Relaxed structures from a DFT study of gaseous Hf(NEt2)2; name: bis(diethylamido)hafnium

They can include metastable forms and fragments. An ion may have rearranged or come apart. Learned potentials proposed many of the starting structures.

The neutral form of Hf(NEt2)2 (8 C, 20 H, 1 Hf and 2 N atoms, singlet), relaxed in ωB97X-D3(BJ):
31
pbc="F F F"
Hf 0.166 -1.319 0.269
C 2.075 2.154 1.72
C 0.72 1.449 1.682
N 0.796 -0.018 1.718
C 1.412 -0.543 2.955
C 0.656 -0.194 4.236
H 2.729 1.777 0.918
H 2.593 2.003 2.68
H 1.946 3.239 1.584
H 0.08 1.822 2.503
H 0.198 1.734 0.752
H 1.466 -1.647 2.87
H 2.463 -0.21 3.032
H -0.396 -0.512 4.164
H 1.114 -0.701 5.1
H 0.673 0.887 4.442
C -0.371 -1.945 -3.799
C -1.086 -1.958 -2.45
N -0.686 -0.867 -1.535
C -0.974 0.473 -2.066
C -2.455 0.75 -2.316
H -0.643 -1.064 -4.401
H -0.643 -2.839 -4.384
H 0.721 -1.939 -3.66
H -2.181 -1.951 -2.6
H -0.871 -2.923 -1.948
H -0.593 1.21 -1.337
H -0.398 0.652 -2.992
H -2.604 1.802 -2.61
H -3.044 0.556 -1.405
H -2.863 0.123 -3.124

The cation of Hf(NEt2)2 (8 C, 20 H, 1 Hf and 2 N atoms, charge +1, doublet), relaxed in ωB97X-D3(BJ):
31
pbc="F F F"
Hf 0.499 1.022 0.025
C -0.501 -2.113 2.509
C -1.238 -1 1.769
N -0.422 0.195 1.556
C -0.21 1.037 2.735
C 0.594 2.289 2.357
H -0.187 -1.798 3.516
H 0.396 -2.425 1.952
H -1.155 -2.99 2.628
H -1.572 -1.362 0.784
H -2.153 -0.712 2.317
H -1.18 1.352 3.158
H 0.336 0.493 3.523
H 0.064 2.924 1.611
H 1.621 2.045 1.994
H 0.757 2.946 3.221
C -1.316 -1.586 -2.608
C -0.006 -1.519 -1.828
N 0.436 -0.152 -1.553
C 1.002 0.573 -2.693
C 1.496 1.957 -2.251
H -1.23 -1.111 -3.597
H -1.608 -2.635 -2.771
H -2.126 -1.085 -2.055
H 0.796 -2.049 -2.372
H -0.117 -2.038 -0.863
H 0.256 0.705 -3.494
H 1.852 0.012 -3.118
H 1.938 2.519 -3.085
H 2.307 1.895 -1.488
H 0.669 2.609 -1.882

The anion of Hf(NEt2)2 (8 C, 20 H, 1 Hf and 2 N atoms, charge -1, doublet), relaxed in ωB97X-D3(BJ):
31
pbc="F F F"
Hf 0.152 -1.279 0.643
C 0.162 0.168 4.503
C 1.104 -0.253 3.368
N 0.717 0.211 2.04
C 0.901 1.64 1.891
C 0.56 2.135 0.488
H -0.859 -0.187 4.291
H 0.124 1.263 4.622
H 0.491 -0.262 5.466
H 2.139 0.076 3.609
H 1.144 -1.362 3.352
H 0.282 2.213 2.614
H 1.955 1.915 2.122
H -0.506 1.971 0.262
H 0.769 3.214 0.39
H 1.145 1.594 -0.275
C -2.596 -0.701 -2.574
C -1.402 -0.083 -1.837
N -0.401 -1.034 -1.383
C 0.245 -1.789 -2.447
C 1.064 -0.939 -3.426
H -2.297 -1.16 -3.531
H -3.358 0.066 -2.797
H -3.056 -1.485 -1.951
H -0.961 0.713 -2.476
H -1.792 0.437 -0.942
H 0.925 -2.52 -1.971
H -0.482 -2.401 -3.022
H 1.595 -1.578 -4.154
H 1.809 -0.344 -2.874
H 0.43 -0.241 -3.998
